Relaxed structures from a DFT study of these cases:
- (dimethylamino)trimethylsilane adsorbed on α-cristobalite SiO2(101) with 4.9 Cl per nm²
- the reaction Cl* + SiMe3(NMe2) → NMe2* + SiMe3Cl (SiMe3(NMe2) = (dimethylamino)trimethylsilane) on α-cristobalite SiO2(101) with 4.9 Cl per nm²
- the reaction SiMe3(NMe2) → SiMe3* + NMe2* (opening one of the surface's Si-O bonds; SiMe3(NMe2) = (dimethylamino)trimethylsilane) on α-cristobalite SiO2(101) with 4.9 Cl per nm²

They can include metastable forms and reference structures, such as a clean host or a free molecule. Learned potentials proposed many of the starting structures, and made any amorphous part.

A slab (C2Cl7H14NO56Si32), relaxed in r2SCAN+rVV10 with the first 40 atoms held:
112
Lattice="12.8567 0 0 -2.0524 12.6918 0 0 0 30" pbc="T T F"
H 7.08 2.814 6
H 3.353 5.987 6
H -0.375 9.16 6
H 8.755 12.333 6
H 1.73 0.184 6.474
H 10.859 3.357 6.474
H 7.132 6.53 6.474
H 3.405 9.703 6.474
O 5.86 1.102 7.332
O 2.133 4.275 7.332
O 11.262 7.448 7.332
O 7.535 10.621 7.332
Si 6.589 2.542 7.355
Si 2.862 5.715 7.355
Si -0.866 8.888 7.355
Si 8.264 12.061 7.355
Si 2.254 0.294 7.843
O 9.266 0.518 7.774
Si 11.383 3.467 7.843
O 5.539 3.691 7.774
Si 7.656 6.64 7.843
O 1.812 6.864 7.774
Si 3.929 9.813 7.843
O 10.942 10.037 7.774
O 0 2.816 7.898
O 9.129 5.989 7.898
O 5.402 9.162 7.898
O 1.675 12.335 7.898
Si 5.232 0.017 8.345
O 2.383 1.84 8.29
Si 1.505 3.19 8.345
O 11.512 5.013 8.29
Si 10.634 6.363 8.345
O 7.785 8.186 8.29
Si 6.907 9.536 8.345
O 4.058 11.358 8.29
O 7.806 2.577 8.414
O 4.078 5.75 8.414
O 0.351 8.923 8.414
O 9.48 12.096 8.414
Si 9.103 1.719 8.842
Si 5.376 4.892 8.843
Si 1.648 8.063 8.843
Si 10.778 11.237 8.843
O 10.407 2.674 8.867
O 6.679 5.848 8.866
O 2.952 9.021 8.865
O -0.776 12.194 8.866
O 5.279 0.644 9.834
O 1.518 3.823 9.837
O 10.668 6.996 9.834
O 6.937 10.173 9.829
O 8.906 1.11 10.322
O 5.186 4.284 10.324
O 1.453 7.45 10.318
O 10.587 10.628 10.325
Si 6.47 9.902 11.348
Si 4.806 0.368 11.35
O 0.369 2.112 11.423
Si 1.071 3.567 11.368
O 9.505 5.284 11.409
Si 10.217 6.732 11.361
O 5.772 8.45 11.403
O 2.037 11.617 11.391
O 11.077 0.609 11.747
O 3.626 6.952 11.741
Si 9.598 1.258 11.775
O 3.754 1.506 11.793
O 7.362 3.791 11.75
Si 5.881 4.432 11.777
Si 2.139 7.591 11.775
O 9.15 7.863 11.81
O -0.105 10.127 11.768
Si -1.583 10.777 11.782
O 5.415 11.033 11.803
O 0.041 4.683 11.885
O 9.745 2.808 12.195
O 6.015 5.984 12.202
O 2.293 9.15 12.18
O -1.441 12.33 12.197
Si 12.551 0.956 12.311
O 2.367 3.629 12.336
Si 8.839 4.133 12.309
Si 5.096 7.302 12.305
O 7.746 9.996 12.332
Si 1.38 10.466 12.305
O 6.064 0.451 12.359
O 11.475 6.824 12.359
O 8.668 0.48 12.836
Si 3.624 2.745 12.819
O 4.962 3.64 12.837
O 1.224 6.823 12.838
Si 9 9.11 12.824
O 10.341 10.002 12.844
Si 5.281 12.269 12.837
Si -0.14 5.935 12.915
Cl 8.72 4.717 14.245
Cl 4.977 7.902 14.235
Cl 1.293 11.066 14.237
Cl 12.417 1.522 14.251
H 1.168 4.101 14.519
N -0.443 5.462 14.502
Cl 3.32 2.08 14.703
Cl 8.645 8.486 14.713
Cl 4.997 11.611 14.721
H 10.881 6.856 14.857
C 0.584 4.708 15.208
C 11.622 6.281 15.406
H 1.273 5.371 15.748
H 0.122 4.031 15.933
H -0.607 6.978 15.978
H 11.091 5.642 16.119

A slab (C5Cl8H23NO56Si33), relaxed in r2SCAN+rVV10 with the first 40 atoms held:
126
Lattice="12.8567 0 0 -2.0524 12.6918 0 0 0 30" pbc="T T F"
H 7.08 2.814 6
H 3.353 5.987 6
H -0.375 9.16 6
H 8.755 12.333 6
H 1.73 0.184 6.474
H 10.859 3.357 6.474
H 7.132 6.53 6.474
H 3.405 9.703 6.474
O 5.86 1.102 7.332
O 2.133 4.275 7.332
O 11.262 7.448 7.332
O 7.535 10.621 7.332
Si 6.589 2.542 7.355
Si 2.862 5.715 7.355
Si -0.866 8.888 7.355
Si 8.264 12.061 7.355
Si 2.254 0.294 7.843
O 9.266 0.518 7.774
Si 11.383 3.467 7.843
O 5.539 3.691 7.774
Si 7.656 6.64 7.843
O 1.812 6.864 7.774
Si 3.929 9.813 7.843
O 10.942 10.037 7.774
O 0 2.816 7.898
O 9.129 5.989 7.898
O 5.402 9.162 7.898
O 1.675 12.335 7.898
Si 5.232 0.017 8.345
O 2.383 1.84 8.29
Si 1.505 3.19 8.345
O 11.512 5.013 8.29
Si 10.634 6.363 8.345
O 7.785 8.186 8.29
Si 6.907 9.536 8.345
O 4.058 11.358 8.29
O 7.806 2.577 8.414
O 4.078 5.75 8.414
O 0.351 8.923 8.414
O 9.48 12.096 8.414
Si 5.373 4.891 8.825
Si 1.649 8.061 8.837
Si 10.766 11.238 8.831
Si 9.104 1.697 8.894
O 10.392 2.681 8.86
O 6.677 5.846 8.86
O 2.949 9.025 8.865
O -0.782 12.187 8.867
O 5.247 0.643 9.836
O 1.612 3.988 9.751
O 10.723 7.025 9.814
O 6.87 10.135 9.873
O 5.188 4.224 10.281
O 1.487 7.42 10.308
O 10.442 10.63 10.288
O 9.023 1.08 10.418
O 1.53 11.744 11.105
O 11.489 1.045 11.237
O 1.001 2.054 11.21
Si 4.587 0.312 11.269
Si 1.327 3.64 11.291
O 9.684 5.149 11.256
Si 10.292 6.64 11.314
Si 6.521 9.992 11.454
O 7.455 3.84 11.599
O -0.247 9.957 11.565
Si 5.984 4.499 11.655
O 5.644 8.656 11.677
Si -1.666 10.709 11.706
Si 9.966 1.219 11.768
O 3.866 1.645 11.814
O 3.634 7.057 11.84
Si 2.15 7.679 11.758
O 9.179 7.691 11.813
O 0.165 4.614 11.857
O 6.106 6.092 11.859
Si 0.033 1.067 12.021
O 2.21 9.28 12.022
O 5.743 11.274 12.05
Si 1.168 10.509 12.086
O -1.434 12.263 12.119
O 2.602 3.88 12.248
Si 8.924 4.102 12.212
O 9.759 2.744 12.287
O 11.542 6.719 12.323
Si 5.144 7.292 12.348
O 7.855 9.861 12.343
O 3.598 12.534 12.343
H 7.38 1.668 12.816
Si 3.776 2.92 12.795
O 5.134 3.79 12.831
Si -0.027 5.899 12.835
O 1.239 6.897 12.836
Si 9.07 8.942 12.825
O 10.378 9.874 12.804
O 9.831 0.219 13.028
Si 4.734 11.807 13.213
Cl -0.097 1.979 13.839
C 7.214 1.644 13.893
Cl 0.946 11.173 13.997
H 6.264 2.147 14.087
Cl 8.757 4.885 14.078
Cl 4.098 10.176 14.242
N 7.185 0.276 14.392
H 8.001 2.219 14.379
Cl 5.24 7.201 14.373
H 10.768 12.166 14.356
Cl 3.385 2.33 14.689
Cl -0.325 5.312 14.745
Cl 8.839 8.255 14.708
Si 8.184 12.578 14.653
H 6.854 10.441 14.759
H 10.165 2.37 15.03
H 9.88 10.806 15.01
C 9.915 11.891 14.958
C 7.222 11.191 15.458
C 10.056 1.47 15.637
C 6.56 0.252 15.714
H 5.54 0.654 15.676
H 10.13 12.239 15.975
H 9.094 1.522 16.146
H 7.914 10.669 16.122
H 6.388 11.532 16.058
H 4.459 11.938 16.118
H 7.137 0.873 16.405
H 10.832 1.506 16.406

A slab (C5Cl8H23NO56Si33), relaxed in r2SCAN+rVV10 with the first 40 atoms held:
126
Lattice="12.8567 0 0 -2.0524 12.6918 0 0 0 30" pbc="T T F"
H 7.08 2.814 6
H 3.353 5.987 6
H -0.375 9.16 6
H 8.755 12.333 6
H 1.73 0.184 6.474
H 10.859 3.357 6.474
H 7.132 6.53 6.474
H 3.405 9.703 6.474
O 5.86 1.102 7.332
O 2.133 4.275 7.332
O 11.262 7.448 7.332
O 7.535 10.621 7.332
Si 6.589 2.542 7.355
Si 2.862 5.715 7.355
Si -0.866 8.888 7.355
Si 8.264 12.061 7.355
Si 2.254 0.295 7.843
O 9.267 0.518 7.774
Si 11.383 3.467 7.843
O 5.539 3.691 7.774
Si 7.656 6.64 7.843
O 1.812 6.864 7.774
Si 3.929 9.813 7.843
O 10.941 10.037 7.774
O 0 2.816 7.898
O 9.129 5.989 7.898
O 5.402 9.162 7.898
O 1.675 12.335 7.898
Si 5.232 0.017 8.345
O 2.383 1.84 8.29
Si 1.505 3.19 8.345
O 11.512 5.013 8.29
Si 10.634 6.363 8.345
O 7.785 8.186 8.29
Si 6.907 9.536 8.345
O 4.058 11.358 8.29
O 7.806 2.577 8.414
O 4.078 5.75 8.414
O 0.351 8.923 8.414
O 9.481 12.096 8.414
Si 9.103 1.718 8.842
Si 5.376 4.892 8.844
Si 1.649 8.064 8.844
Si 10.778 11.238 8.842
O 10.407 2.674 8.866
O 6.681 5.847 8.865
O 2.952 9.021 8.865
O -0.775 12.193 8.865
O 5.273 0.635 9.835
O 1.534 3.815 9.838
O 10.661 6.998 9.831
O 6.938 10.177 9.831
O 8.902 1.11 10.32
O 5.178 4.301 10.331
O 1.46 7.454 10.325
O 10.577 10.634 10.322
Si 4.766 0.389 11.345
Si 10.162 6.735 11.341
O 5.709 8.456 11.335
Si 6.434 9.901 11.339
O 0.301 2.125 11.392
Si 1.038 3.56 11.353
O 9.439 5.292 11.376
O 1.971 11.65 11.405
O 3.729 1.558 11.738
O 11.039 0.611 11.797
Si 9.564 1.269 11.786
O 7.31 3.797 11.809
Si 5.834 4.452 11.801
O 0 4.717 11.786
O 3.585 6.965 11.832
Si 2.11 7.62 11.797
O 9.115 7.881 11.778
O -0.147 10.131 11.798
Si -1.62 10.793 11.788
O 5.388 11.045 11.794
O 9.71 2.826 12.187
O 5.977 6.005 12.226
O 2.259 9.18 12.186
O -1.47 12.348 12.195
Si 12.523 0.974 12.321
Si 8.802 4.149 12.314
Si 5.079 7.34 12.313
Si 1.337 10.491 12.325
O 6.014 0.454 12.366
O 2.284 3.618 12.377
O 11.414 6.807 12.355
O 7.677 9.956 12.369
O 8.614 0.504 12.835
Si 3.568 2.748 12.823
O 4.885 3.677 12.845
Si -0.169 5.941 12.831
O 1.147 6.869 12.846
Si 8.964 9.101 12.83
O 10.28 10.031 12.834
Si 5.239 12.277 12.835
Cl 12.452 1.583 14.249
Cl 8.764 4.765 14.239
Cl 5.082 8.054 14.205
Cl 1.265 11.064 14.262
Cl 3.307 1.972 14.662
Cl -0.495 5.267 14.703
H 3.836 5.429 14.676
Cl 8.71 8.418 14.71
Cl 4.959 11.627 14.722
H 2.327 4.686 15.204
C 3.06 5.458 15.444
H 2.561 6.428 15.371
H 6.118 3.095 15.538
H 6.051 4.857 15.646
C 6.07 3.94 16.241
H 7.007 3.94 16.818
N 4.909 3.857 17.095
Si 3.784 5.164 17.147
H 5.522 6.946 17.093
H 4.889 1.756 17.243
H 3.973 7.606 17.612
C 4.636 6.74 17.699
C 4.876 2.65 17.884
H 1.873 3.833 18.021
C 2.404 4.737 18.329
H 1.676 5.552 18.344
H 3.975 2.61 18.496
H 5.744 2.577 18.556
H 4.961 6.668 18.74
H 2.756 4.593 19.352
